Relaxed structures: P-3m1 MgCl2(0001) on I-42d CuBSe2(101)

11 cells of MgCl2(0001) on 4 of CuBSe2(101), with [1-100] along [11-1]; the film is strained by −2.6% and −4.3% in the plane and +3.5% along its normal. The learned potential PET-MAD placed the film on the substrate, for up to three pairs of terminations. DFT then relaxed up to 6 Å on each side of the interface, with the rest of the substrate held and the rest of the film rigid, and the same atoms of each slab alone.

The interface (32 B, 88 Cl, 32 Cu, 44 Mg and 64 Se atoms), relaxed in r2SCAN+rVV10:
260
Lattice="-2.6367 5.4954 0 -18.4566 -5.4954 0 0 0 56" pbc="T T F"
Se -17.174 0.525 7.533
Se -11.901 0.525 7.533
Se -6.628 0.525 7.533
Se -1.355 0.525 7.533
Se -20.003 -1.684 8.231
Se -14.73 -1.684 8.231
Se -9.457 -1.684 8.231
Se -6.82 3.812 8.231
B -15.53 -3.503 8.416
B -12.894 1.992 8.416
B -7.62 1.992 8.416
B -2.347 1.992 8.416
B -15.828 -0.084 8.951
B -10.555 -0.084 8.951
B -5.281 -0.084 8.951
B -2.644 5.412 8.951
Se -17.219 -3.863 9.346
Se -14.583 1.632 9.346
Se -9.309 1.632 9.346
Se -4.036 1.632 9.346
Cu -18.515 -2.024 10.078
Cu -13.241 -2.025 10.078
Cu -7.968 -2.025 10.078
Cu -5.331 3.471 10.078
Se -16.889 -0.426 10.705
Se -11.615 -0.426 10.705
Se -6.342 -0.426 10.705
Se -3.705 5.069 10.705
Cu -15.816 -4.206 11.238
Cu -13.18 1.29 11.238
Cu -7.906 1.29 11.238
Cu -2.633 1.29 11.238
Se -19.777 -2.399 12.053
Se -14.504 -2.399 12.053
Se -9.231 -2.399 12.053
Se -6.594 3.096 12.053
B -15.822 -0.838 12.429
B -10.549 -0.838 12.429
B -5.276 -0.838 12.429
B -2.639 4.658 12.429
Se -17.381 -4.635 12.997
Se -14.745 0.86 12.997
Se -9.472 0.86 12.997
Se -4.198 0.86 12.997
B -18.457 -2.945 13.575
B -13.183 -2.945 13.575
B -10.547 2.55 13.575
B -5.273 2.55 13.575
Se -17.138 -1.372 13.94
Se -11.865 -1.372 13.94
Se -6.592 -1.372 13.94
Se -3.955 4.124 13.94
Cu -18.457 0.435 14.732
Cu -13.183 0.435 14.732
Cu -7.91 0.435 14.732
Cu -2.637 0.435 14.732
Se -14.258 -3.37 15.31
Se -11.622 2.125 15.31
Se -6.348 2.125 15.31
Se -1.075 2.125 15.31
Cu -15.82 -1.68 15.889
Cu -10.547 -1.68 15.889
Cu -7.91 3.815 15.889
Cu -2.637 3.815 15.889
Se -19.775 0.127 16.681
Se -14.502 0.127 16.681
Se -9.228 0.127 16.681
Se -3.955 0.127 16.681
B -18.457 -3.795 17.045
B -13.183 -3.795 17.045
B -10.547 1.7 17.045
B -5.273 1.7 17.045
Se -17.381 -2.105 17.624
Se -12.108 -2.105 17.624
Se -9.472 3.39 17.624
Se -4.198 3.39 17.624
B -18.457 -0.415 18.202
B -13.183 -0.415 18.202
B -7.91 -0.415 18.202
B -2.637 -0.415 18.202
Se -17.138 1.159 18.567
Se -11.865 1.159 18.567
Se -6.592 1.158 18.567
Se -1.318 1.159 18.567
Cu -15.82 -2.53 19.359
Cu -10.547 -2.53 19.359
Cu -7.91 2.965 19.359
Cu -2.637 2.965 19.359
Se -19.533 -0.84 19.933
Se -14.26 -0.839 19.933
Se -8.985 -0.84 19.934
Se -3.711 -0.84 19.934
Cu -18.472 -4.67 20.517
Cu -15.836 0.827 20.518
Cu -10.562 0.826 20.519
Cu -5.289 0.825 20.518
Se -17.162 -2.852 21.279
Se -11.887 -2.851 21.282
Se -9.247 2.642 21.283
Se -3.976 2.642 21.281
B -18.451 -1.276 21.662
B -13.181 -1.277 21.663
B -7.905 -1.278 21.664
B -5.267 4.218 21.663
Se -17.391 0.421 22.243
Se -12.119 0.42 22.245
Se -6.838 0.416 22.248
Se -1.567 0.418 22.245
B -15.897 -3.4 22.827
B -13.26 2.09 22.832
B -7.978 2.089 22.831
B -2.706 2.094 22.826
Se -19.85 -1.781 23.155
Se -14.585 -1.778 23.154
Se -9.313 -1.778 23.153
Se -6.669 3.716 23.157
Cu -18.229 -5.201 23.731
Cu -15.597 0.302 23.726
Cu -10.321 0.308 23.725
Cu -5.043 0.302 23.736
Cu -13.139 -2.763 24.544
Cu -10.483 2.745 24.53
Cu -5.214 2.732 24.543
Cu -18.422 -2.784 24.556
Se -16.511 -3.893 24.716
Se -13.882 1.6 24.721
Se -8.599 1.598 24.72
Se -3.317 1.603 24.718
Cl -13.449 -3.9 27.742
Cl -19.423 -3.404 27.726
Cl -7.215 -0.911 27.74
Cl -13.198 -0.416 27.749
Cl -3.861 4.093 27.735
Cl -10.313 -2.397 27.779
Cl -16.316 -1.895 27.759
Cl -19.195 0.072 27.768
Cl -4.107 0.565 27.784
Cl -10.1 1.079 27.777
Cl -6.95 2.589 27.759
Mg -2.978 2.261 29.141
Mg -18.56 -5.239 29.159
Mg -15.445 -3.734 29.166
Mg -12.326 -2.232 29.171
Mg -18.314 -1.74 29.177
Mg -9.207 -0.741 29.188
Mg -15.202 -0.238 29.164
Mg -6.099 0.754 29.179
Mg -12.092 1.258 29.184
Mg -8.969 2.762 29.159
Mg -5.848 4.25 29.188
Cl -17.445 -3.568 30.582
Cl -14.328 -2.066 30.586
Cl -20.325 -1.575 30.577
Cl -5.222 -1.075 30.594
Cl -11.216 -0.567 30.601
Cl -17.202 -0.061 30.587
Cl -2.095 0.441 30.578
Cl -8.093 0.936 30.589
Cl -14.095 1.43 30.586
Cl -4.966 2.427 30.588
Cl -10.962 2.93 30.596
Cl -13.456 -3.885 33.692
Cl -19.449 -3.386 33.692
Cl -10.34 -2.386 33.692
Cl -16.333 -1.887 33.692
Cl -7.224 -0.888 33.692
Cl -13.217 -0.388 33.692
Cl -19.209 0.112 33.692
Cl -4.108 0.611 33.692
Cl -10.101 1.111 33.692
Cl -6.985 2.609 33.692
Cl -3.868 4.108 33.692
Mg -18.573 -5.211 35.108
Mg -15.457 -3.713 35.108
Mg -12.341 -2.214 35.108
Mg -18.333 -1.714 35.108
Mg -9.224 -0.715 35.108
Mg -15.217 -0.216 35.108
Mg -6.108 0.784 35.108
Mg -12.101 1.283 35.108
Mg -2.992 2.282 35.108
Mg -8.985 2.782 35.108
Mg -5.869 4.281 35.108
Cl -17.457 -3.542 36.524
Cl -14.341 -2.043 36.524
Cl -20.334 -1.543 36.524
Cl -5.233 -1.044 36.524
Cl -11.225 -0.544 36.524
Cl -17.218 -0.044 36.524
Cl -2.117 0.455 36.524
Cl -8.109 0.955 36.524
Cl -14.102 1.454 36.524
Cl -4.993 2.454 36.524
Cl -10.986 2.953 36.524
Cl -13.456 -3.885 39.742
Cl -19.449 -3.386 39.742
Cl -10.34 -2.386 39.742
Cl -16.333 -1.887 39.742
Cl -7.224 -0.888 39.742
Cl -13.217 -0.388 39.742
Cl -19.209 0.112 39.742
Cl -4.108 0.611 39.742
Cl -10.101 1.111 39.742
Cl -6.985 2.609 39.742
Cl -3.868 4.108 39.742
Mg -18.573 -5.211 41.158
Mg -15.457 -3.713 41.158
Mg -12.341 -2.214 41.158
Mg -18.333 -1.714 41.158
Mg -9.224 -0.715 41.158
Mg -15.217 -0.216 41.158
Mg -6.108 0.784 41.158
Mg -12.101 1.283 41.158
Mg -2.992 2.282 41.158
Mg -8.985 2.782 41.158
Mg -5.869 4.281 41.158
Cl -17.457 -3.542 42.574
Cl -14.341 -2.043 42.574
Cl -20.334 -1.543 42.574
Cl -5.233 -1.044 42.574
Cl -11.225 -0.544 42.574
Cl -17.218 -0.044 42.574
Cl -2.117 0.455 42.574
Cl -8.109 0.955 42.574
Cl -14.102 1.454 42.574
Cl -4.993 2.454 42.574
Cl -10.986 2.953 42.574
Cl -13.468 -3.858 45.671
Cl -19.46 -3.359 45.671
Cl -10.352 -2.36 45.671
Cl -16.344 -1.86 45.671
Cl -7.236 -0.861 45.671
Cl -13.228 -0.361 45.671
Cl -19.221 0.138 45.671
Cl -4.12 0.638 45.671
Cl -10.112 1.138 45.671
Cl -6.996 2.636 45.671
Cl -3.88 4.135 45.671
Mg -18.586 -5.184 47.085
Mg -15.47 -3.685 47.085
Mg -12.354 -2.186 47.085
Mg -18.346 -1.687 47.085
Mg -9.238 -0.687 47.085
Mg -15.23 -0.188 47.085
Mg -6.122 0.811 47.085
Mg -12.114 1.311 47.085
Mg -3.006 2.31 47.085
Mg -8.998 2.81 47.085
Mg -5.882 4.308 47.085
Cl -17.47 -3.516 48.507
Cl -14.354 -2.017 48.507
Cl -20.347 -1.517 48.507
Cl -5.246 -1.018 48.507
Cl -11.238 -0.518 48.507
Cl -17.23 -0.018 48.507
Cl -2.13 0.481 48.507
Cl -8.122 0.981 48.507
Cl -14.114 1.48 48.507
Cl -5.006 2.479 48.507
Cl -10.998 2.979 48.507

The strained slab of P-3m1 MgCl2(0001) alone (88 Cl and 44 Mg atoms), relaxed in r2SCAN+rVV10:
132
Lattice="-2.6367 5.4954 0 -18.4566 -5.4954 0 0 0 34.56" pbc="T T F"
Cl -13.445 -3.907 6.902
Cl -19.438 -3.407 6.904
Cl -10.329 -2.409 6.904
Cl -16.321 -1.908 6.902
Cl -7.212 -0.91 6.903
Cl -13.206 -0.409 6.902
Cl -19.198 0.091 6.902
Cl -4.098 0.587 6.902
Cl -10.089 1.089 6.904
Cl -6.973 2.588 6.904
Cl -3.857 4.086 6.904
Mg -18.562 -5.231 8.323
Mg -15.446 -3.732 8.323
Mg -12.331 -2.233 8.324
Mg -18.322 -1.734 8.323
Mg -9.214 -0.736 8.324
Mg -15.206 -0.235 8.323
Mg -6.098 0.763 8.325
Mg -12.09 1.262 8.325
Mg -2.983 2.261 8.324
Mg -8.974 2.762 8.325
Mg -5.858 4.26 8.325
Cl -17.444 -3.562 9.735
Cl -14.33 -2.063 9.736
Cl -20.322 -1.565 9.734
Cl -5.221 -1.066 9.737
Cl -11.213 -0.565 9.737
Cl -17.204 -0.064 9.734
Cl -2.104 0.434 9.737
Cl -8.097 0.933 9.737
Cl -14.09 1.434 9.735
Cl -4.982 2.432 9.737
Cl -10.974 2.932 9.737
Cl -13.452 -3.891 12.843
Cl -19.445 -3.391 12.843
Cl -10.336 -2.392 12.843
Cl -16.329 -1.893 12.843
Cl -7.22 -0.893 12.843
Cl -13.213 -0.394 12.843
Cl -19.205 0.106 12.843
Cl -4.104 0.605 12.843
Cl -10.097 1.105 12.843
Cl -6.981 2.604 12.843
Cl -3.864 4.102 12.843
Mg -18.569 -5.217 14.259
Mg -15.452 -3.718 14.259
Mg -12.336 -2.22 14.259
Mg -18.329 -1.72 14.259
Mg -9.22 -0.721 14.259
Mg -15.213 -0.221 14.259
Mg -6.104 0.778 14.259
Mg -12.097 1.277 14.259
Mg -2.988 2.276 14.259
Mg -8.981 2.776 14.259
Mg -5.865 4.275 14.259
Cl -17.453 -3.547 15.675
Cl -14.337 -2.049 15.675
Cl -20.33 -1.549 15.675
Cl -5.229 -1.049 15.675
Cl -11.221 -0.55 15.675
Cl -17.214 -0.05 15.675
Cl -2.113 0.449 15.675
Cl -8.105 0.949 15.675
Cl -14.098 1.448 15.675
Cl -4.989 2.448 15.675
Cl -10.982 2.947 15.675
Cl -13.452 -3.891 18.894
Cl -19.445 -3.391 18.894
Cl -10.336 -2.392 18.894
Cl -16.329 -1.893 18.894
Cl -7.22 -0.893 18.894
Cl -13.213 -0.394 18.894
Cl -19.205 0.106 18.894
Cl -4.104 0.605 18.894
Cl -10.097 1.105 18.894
Cl -6.981 2.604 18.894
Cl -3.864 4.102 18.894
Mg -18.569 -5.217 20.309
Mg -15.452 -3.718 20.309
Mg -12.336 -2.22 20.309
Mg -18.329 -1.72 20.309
Mg -9.22 -0.721 20.309
Mg -15.213 -0.221 20.309
Mg -6.104 0.778 20.309
Mg -12.097 1.277 20.309
Mg -2.988 2.276 20.309
Mg -8.981 2.776 20.309
Mg -5.865 4.275 20.309
Cl -17.453 -3.547 21.725
Cl -14.337 -2.049 21.725
Cl -20.33 -1.549 21.725
Cl -5.229 -1.049 21.725
Cl -11.221 -0.55 21.725
Cl -17.214 -0.05 21.725
Cl -2.113 0.449 21.725
Cl -8.105 0.949 21.725
Cl -14.098 1.448 21.725
Cl -4.989 2.448 21.725
Cl -10.982 2.947 21.725
Cl -13.464 -3.864 24.822
Cl -19.456 -3.364 24.822
Cl -10.348 -2.365 24.822
Cl -16.34 -1.866 24.822
Cl -7.232 -0.867 24.822
Cl -13.224 -0.367 24.822
Cl -19.216 0.133 24.822
Cl -4.116 0.632 24.822
Cl -10.108 1.132 24.822
Cl -6.992 2.63 24.822
Cl -3.876 4.129 24.822
Mg -18.582 -5.189 26.236
Mg -15.466 -3.691 26.236
Mg -12.35 -2.192 26.236
Mg -18.342 -1.692 26.236
Mg -9.234 -0.693 26.236
Mg -15.226 -0.194 26.236
Mg -6.118 0.806 26.236
Mg -12.11 1.305 26.236
Mg -3.002 2.304 26.236
Mg -8.994 2.804 26.236
Mg -5.878 4.303 26.236
Cl -17.466 -3.521 27.659
Cl -14.35 -2.023 27.659
Cl -20.343 -1.523 27.659
Cl -5.242 -1.023 27.659
Cl -11.234 -0.524 27.659
Cl -17.226 -0.024 27.659
Cl -2.126 0.475 27.659
Cl -8.118 0.975 27.659
Cl -14.11 1.474 27.659
Cl -5.002 2.474 27.659
Cl -10.994 2.973 27.659

The interface (32 B, 88 Cl, 32 Cu, 44 Mg and 64 Se atoms), relaxed in r2SCAN+rVV10:
260
Lattice="-2.6367 5.4954 0 -18.4566 -5.4954 0 0 0 56" pbc="T T F"
Se -16.498 -2.84 7.468
Se -11.224 -2.84 7.468
Se -8.588 2.655 7.468
Se -3.314 2.655 7.468
Cu -18.374 -3.973 7.738
Cu -15.737 1.523 7.738
Cu -10.464 1.523 7.738
Cu -5.19 1.523 7.738
Cu -18.206 -1.572 8.52
Cu -12.933 -1.572 8.52
Cu -7.66 -1.572 8.52
Cu -5.023 3.924 8.52
Se -17.213 0.511 9.07
Se -11.939 0.511 9.07
Se -6.666 0.511 9.07
Se -1.393 0.511 9.07
B -15.88 -3.339 9.369
B -13.243 2.156 9.369
B -7.97 2.156 9.369
B -2.696 2.156 9.369
Se -20.021 -1.675 9.998
Se -14.748 -1.675 9.998
Se -9.474 -1.675 9.998
Se -6.838 3.82 9.998
B -18.454 -5.471 10.567
B -15.817 0.025 10.567
B -10.544 0.025 10.567
B -5.271 0.025 10.567
Se -17.153 -3.896 10.934
Se -14.517 1.599 10.934
Se -9.243 1.599 10.934
Se -3.97 1.599 10.934
Cu -18.459 -2.085 11.723
Cu -13.186 -2.085 11.723
Cu -7.912 -2.085 11.723
Cu -5.276 3.41 11.723
Se -16.895 -0.406 12.298
Se -11.621 -0.406 12.298
Se -6.348 -0.406 12.298
Se -3.711 5.089 12.298
Cu -15.82 -4.21 12.873
Cu -13.183 1.285 12.873
Cu -7.91 1.285 12.873
Cu -2.637 1.285 12.873
Se -19.775 -2.403 13.665
Se -14.502 -2.403 13.665
Se -9.228 -2.403 13.665
Se -6.592 3.092 13.665
B -15.82 -0.83 14.03
B -10.547 -0.83 14.03
B -5.273 -0.83 14.03
B -2.637 4.666 14.03
Se -17.381 -4.635 14.608
Se -14.745 0.86 14.608
Se -9.472 0.86 14.608
Se -4.198 0.86 14.608
B -18.457 -2.945 15.186
B -13.183 -2.945 15.186
B -10.547 2.55 15.186
B -5.273 2.55 15.186
Se -17.138 -1.372 15.551
Se -11.865 -1.372 15.551
Se -6.592 -1.372 15.551
Se -3.955 4.124 15.551
Cu -18.457 0.435 16.343
Cu -13.183 0.435 16.343
Cu -7.91 0.435 16.343
Cu -2.637 0.435 16.343
Se -14.258 -3.37 16.921
Se -11.622 2.125 16.921
Se -6.348 2.125 16.921
Se -1.075 2.125 16.921
Cu -15.82 -1.68 17.5
Cu -10.547 -1.68 17.5
Cu -7.91 3.815 17.5
Cu -2.637 3.815 17.5
Se -19.775 0.127 18.291
Se -14.502 0.127 18.291
Se -9.228 0.127 18.291
Se -3.955 0.127 18.291
B -18.457 -3.795 18.656
B -13.183 -3.795 18.656
B -10.547 1.7 18.656
B -5.273 1.7 18.656
Se -17.381 -2.105 19.235
Se -12.108 -2.105 19.235
Se -9.472 3.39 19.235
Se -4.198 3.39 19.235
B -18.468 -0.41 19.802
B -13.194 -0.409 19.804
B -7.922 -0.41 19.804
B -2.648 -0.41 19.802
Se -17.149 1.151 20.179
Se -11.875 1.152 20.181
Se -6.603 1.151 20.179
Se -1.329 1.151 20.177
Cu -15.832 -2.545 21.023
Cu -10.56 -2.543 21.026
Cu -2.65 2.949 21.022
Cu -7.924 2.951 21.023
Se -19.536 -0.821 21.518
Se -14.262 -0.82 21.523
Se -8.987 -0.818 21.525
Se -3.715 -0.82 21.519
Cu -18.545 -4.721 22.162
Cu -15.908 0.777 22.167
Cu -10.634 0.778 22.172
Cu -5.363 0.774 22.166
Se -17.255 -2.887 22.87
Se -11.98 -2.883 22.877
Se -9.338 2.612 22.88
Se -4.069 2.608 22.871
B -18.48 -1.17 23.26
B -13.207 -1.168 23.268
B -7.929 -1.166 23.268
B -5.292 4.328 23.259
B -15.547 -3.251 23.746
B -2.358 2.244 23.743
B -12.908 2.251 23.755
B -7.628 2.251 23.756
Se -17.396 0.419 24.006
Se -12.123 0.424 24.014
Se -6.843 0.424 24.014
Se -1.57 0.42 24.005
Se -19.825 -1.798 24.655
Se -14.554 -1.802 24.662
Se -9.272 -1.794 24.664
Se -6.628 3.705 24.661
Cl -16.642 -2.172 27.732
Cl -19.51 -0.158 27.75
Cl -4.417 0.316 27.726
Cl -10.404 0.813 27.749
Cl -16.39 1.325 27.749
Cl -1.297 1.812 27.742
Cl -4.169 3.812 27.714
Cl -10.661 -2.681 27.771
Cl -7.522 -1.179 27.761
Cl -13.512 -0.656 27.784
Cl -7.307 2.299 27.762
Mg -2.413 0.144 29.14
Mg -5.285 2.142 29.141
Mg -2.176 3.647 29.143
Mg -17.757 -3.841 29.163
Mg -14.64 -2.346 29.157
Mg -5.528 -1.351 29.167
Mg -11.52 -0.845 29.188
Mg -17.514 -0.344 29.157
Mg -8.409 0.641 29.183
Mg -14.405 1.153 29.197
Mg -11.279 2.64 29.163
Cl -15.757 -4.013 30.578
Cl -12.649 -2.516 30.6
Cl -18.636 -2.016 30.57
Cl -9.518 -1.029 30.593
Cl -15.526 -0.528 30.588
Cl -0.418 -0.028 30.568
Cl -6.393 0.478 30.583
Cl -12.393 0.984 30.602
Cl -3.289 1.973 30.561
Cl -9.282 2.474 30.591
Cl -6.156 3.97 30.563
Cl -17.774 -3.841 33.718
Cl -14.658 -2.342 33.718
Cl -5.55 -1.343 33.718
Cl -11.542 -0.843 33.718
Cl -17.534 -0.344 33.718
Cl -2.433 0.156 33.718
Cl -8.426 0.656 33.718
Cl -14.418 1.155 33.718
Cl -5.31 2.154 33.718
Cl -11.302 2.654 33.718
Cl -2.194 3.653 33.718
Mg -15.774 -4.013 35.134
Mg -12.658 -2.514 35.134
Mg -18.65 -2.015 35.134
Mg -9.542 -1.016 35.134
Mg -15.534 -0.516 35.134
Mg -0.433 -0.016 35.134
Mg -6.426 0.483 35.134
Mg -12.418 0.983 35.134
Mg -3.31 1.982 35.134
Mg -9.302 2.481 35.134
Mg -6.186 3.98 35.134
Cl -10.657 -2.686 36.55
Cl -16.649 -2.186 36.55
Cl -7.541 -1.187 36.55
Cl -13.533 -0.687 36.55
Cl -19.526 -0.188 36.55
Cl -4.425 0.312 36.55
Cl -10.417 0.812 36.55
Cl -16.41 1.311 36.55
Cl -1.309 1.811 36.55
Cl -7.301 2.31 36.55
Cl -4.185 3.809 36.55
Cl -17.774 -3.841 39.769
Cl -14.658 -2.342 39.769
Cl -5.55 -1.343 39.769
Cl -11.542 -0.843 39.769
Cl -17.534 -0.344 39.769
Cl -2.433 0.156 39.769
Cl -8.426 0.656 39.769
Cl -14.418 1.155 39.769
Cl -5.31 2.154 39.769
Cl -11.302 2.654 39.769
Cl -2.194 3.653 39.769
Mg -15.774 -4.013 41.185
Mg -12.658 -2.514 41.185
Mg -18.65 -2.015 41.185
Mg -9.542 -1.016 41.185
Mg -15.534 -0.516 41.185
Mg -0.433 -0.016 41.185
Mg -6.426 0.483 41.185
Mg -12.418 0.983 41.185
Mg -3.31 1.982 41.185
Mg -9.302 2.481 41.185
Mg -6.186 3.98 41.185
Cl -10.657 -2.686 42.601
Cl -16.649 -2.186 42.601
Cl -7.541 -1.187 42.601
Cl -13.533 -0.687 42.601
Cl -19.526 -0.188 42.601
Cl -4.425 0.312 42.601
Cl -10.417 0.812 42.601
Cl -16.41 1.311 42.601
Cl -1.309 1.811 42.601
Cl -7.301 2.31 42.601
Cl -4.185 3.809 42.601
Cl -17.763 -3.867 45.698
Cl -14.646 -2.369 45.698
Cl -5.538 -1.369 45.698
Cl -11.53 -0.87 45.698
Cl -17.523 -0.37 45.698
Cl -2.422 0.129 45.698
Cl -8.414 0.629 45.698
Cl -14.407 1.128 45.698
Cl -5.298 2.127 45.698
Cl -11.291 2.627 45.698
Cl -2.182 3.626 45.698
Mg -15.761 -4.041 47.111
Mg -12.645 -2.542 47.111
Mg -18.637 -2.043 47.111
Mg -9.528 -1.043 47.111
Mg -15.521 -0.544 47.111
Mg -0.42 -0.044 47.111
Mg -6.412 0.455 47.111
Mg -12.405 0.955 47.111
Mg -3.296 1.954 47.111
Mg -9.289 2.454 47.111
Mg -6.173 3.952 47.111
Cl -10.644 -2.711 48.534
Cl -16.637 -2.212 48.534
Cl -7.528 -1.213 48.534
Cl -13.521 -0.713 48.534
Cl -19.513 -0.214 48.534
Cl -4.412 0.286 48.534
Cl -10.404 0.786 48.534
Cl -16.397 1.285 48.534
Cl -1.296 1.785 48.534
Cl -7.288 2.284 48.534
Cl -4.172 3.783 48.534
